Relaxed surfaces of ZnAl3Rh4 (Im-3m)

Miller indices refer to the conventional cell with roughly a = 6.0 Å. A slab's termination, or an adsorbate's site, needn't be the most stable one. Unless it was free, the lattice is the bulk crystal's, which may come from another functional.

A (110) slab (9 Al, 12 Rh and 3 Zn atoms), relaxed in r2SCAN with the first 8 atoms held:
24
Lattice="5.1561 0 0 -1.7187 4.8612 0 0 0 24.8649" pbc="T T F"
Zn 0 0 11.38
Rh 2.578 0 11.38
Rh -0.859 2.431 11.38
Al 1.719 2.431 11.38
Rh 0.859 1.215 13.485
Al 3.437 1.215 13.485
Al 0 3.646 13.485
Rh 2.578 3.646 13.485
Zn 1.719 2.431 7.072
Al 0 0 7.196
Rh 2.578 0 7.265
Rh -0.859 2.431 7.265
Rh 0.87 1.231 9.293
Al 3.447 1.209 9.272
Rh 2.567 3.63 9.293
Al -0.009 3.652 9.272
Al 0 0 15.608
Rh 2.578 0 15.562
Rh -0.859 2.431 15.562
Zn 1.719 2.431 15.593
Rh 0.849 1.201 17.637
Rh 2.588 3.66 17.637
Al 3.431 1.22 17.706
Al 0.006 3.642 17.706

A (211) slab (15 Al, 20 Rh and 5 Zn atoms), relaxed in r2SCAN:
40
Lattice="5.1561 0 0 0 8.4199 0 0 0 26.4931" pbc="T T F"
Al 0 2.116 7.319
Rh 2.613 2.151 7.357
Zn 3.422 8.338 8.295
Rh 0.82 4.188 8.436
Al 3.42 4.237 8.402
Rh 0.816 0.046 8.466
Al 1.703 6.322 9.526
Al 1.682 2.113 9.628
Rh 4.275 6.307 9.572
Rh 4.251 2.09 9.683
Rh 2.563 4.217 10.828
Zn 5.141 4.222 10.824
Al 0 8.402 10.818
Rh 2.582 8.411 10.809
Rh 0.854 2.103 12.034
Rh 0.866 6.313 12.038
Al 3.445 6.316 11.995
Al 3.424 2.1 12.054
Al 1.719 4.213 13.247
Rh 4.297 4.223 13.247
Zn 1.719 8.415 13.247
Rh 4.297 8.403 13.247
Al 0.013 2.1 14.44
Rh 2.583 2.103 14.46
Rh 2.572 6.313 14.455
Al 5.148 6.316 14.498
Rh 0.874 4.217 15.665
Zn 3.453 4.222 15.669
Rh 0.855 8.411 15.684
Al 3.437 8.402 15.675
Rh 4.342 2.09 16.81
Al 1.756 2.113 16.865
Rh 4.318 6.307 16.921
Al 1.735 6.322 16.967
Rh 2.621 0.046 18.027
Al 0.018 4.237 18.091
Rh 2.617 4.188 18.057
Zn 0.015 8.338 18.198
Rh 0.825 2.151 19.136
Al 3.437 2.116 19.174

A (321) slab (21 Al, 28 Rh and 7 Zn atoms), relaxed in r2SCAN with the first 24 atoms held:
56
Lattice="5.1561 0 0 -1.7187 12.8616 0 0 0 26.2741" pbc="T T F"
Rh 0.859 0.459 11.148
Al 3.437 0.459 11.148
Al 0 6.89 11.148
Rh 2.578 6.89 11.148
Rh 0.859 4.593 11.944
Al 3.437 4.593 11.944
Zn 0 11.024 11.944
Rh 2.578 11.024 11.944
Al 1.719 2.297 12.739
Rh 4.297 2.297 12.739
Rh 0.859 8.728 12.739
Al 3.437 8.728 12.739
Al 0 0 13.535
Rh 2.578 0 13.535
Rh -0.859 6.431 13.535
Zn 1.719 6.431 13.535
Al 0 4.134 14.33
Rh 2.578 4.134 14.33
Rh -0.859 10.565 14.33
Al 1.719 10.565 14.33
Rh 0.859 1.837 15.126
Zn 3.437 1.837 15.126
Al 0 8.268 15.126
Rh 2.578 8.268 15.126
Zn 1.76 11.915 7.184
Rh -0.785 11.891 7.361
Al -0.012 9.612 8.012
Rh 2.552 9.667 8.062
Zn 3.418 7.32 8.652
Rh 4.249 0.834 8.818
Al 1.706 0.917 8.794
Rh 0.84 7.366 8.85
Al 1.707 5.049 9.561
Rh 4.266 5.099 9.635
Rh 0.85 11.455 9.614
Al 3.429 11.47 9.587
Zn -0.014 2.777 10.203
Rh 2.553 2.763 10.338
Rh -0.886 9.166 10.382
Al 1.704 9.169 10.357
Al 0.009 12.427 15.921
Rh 2.592 12.403 15.893
Al 3.454 5.95 16.008
Rh 0.883 5.958 15.977
Rh 0.871 10.136 16.642
Al 1.746 3.684 16.744
Rh 4.34 3.669 16.666
Zn 3.447 10.108 16.696
Al -0.005 1.405 17.53
Rh 2.576 1.363 17.465
Rh -0.808 7.827 17.452
Al 1.744 7.798 17.509
Rh -0.85 11.98 18.229
Al 1.72 11.982 18.301
Al -0.095 9.705 18.95
Rh 2.446 9.694 18.958

A (310) slab (18 Al, 24 Rh and 6 Zn atoms), relaxed in r2SCAN with the first 16 atoms held:
48
Lattice="5.9538 0 0 -2.9769 9.4138 0 0 0 24.6951" pbc="T T F"
Rh 1.488 1.883 10.936
Rh 4.465 1.883 10.936
Al 0 6.59 10.936
Al 2.977 6.59 10.936
Al 0 0 11.877
Zn 2.977 0 11.877
Rh -1.488 4.707 11.877
Rh 1.488 4.707 11.877
Al 0 2.824 12.818
Al 2.977 2.824 12.818
Rh -1.488 7.531 12.818
Rh 1.488 7.531 12.818
Rh 1.488 0.941 13.76
Rh 4.465 0.941 13.76
Al 0 5.648 13.76
Zn 2.977 5.648 13.76
Rh 1.509 0.07 7.335
Rh 4.445 0.07 7.335
Al 2.977 4.585 7.328
Al 0 4.556 7.359
Zn 2.977 7.55 7.952
Rh 1.509 2.835 8.119
Rh 4.445 2.835 8.119
Al 0 7.632 8.093
Rh -1.485 5.718 8.982
Rh 1.485 5.718 8.982
Al 0 0.962 9.053
Al 2.977 0.953 9.078
Zn 0 3.776 9.987
Al 2.977 3.761 9.981
Rh -1.504 8.455 10.005
Rh 1.504 8.455 10.005
Rh 1.483 3.759 14.673
Rh 4.471 3.759 14.673
Al 0 8.462 14.728
Al 2.977 8.473 14.716
Zn 0 1.834 15.666
Al 2.977 1.858 15.652
Rh -1.482 6.508 15.723
Rh 1.482 6.508 15.723
Rh -1.477 9.374 16.543
Rh 1.477 9.374 16.543
Al 0 4.621 16.61
Al 2.977 4.643 16.599
Rh 1.521 2.844 17.384
Rh 4.433 2.844 17.384
Al 2.977 7.667 17.363
Zn 0 7.602 17.504
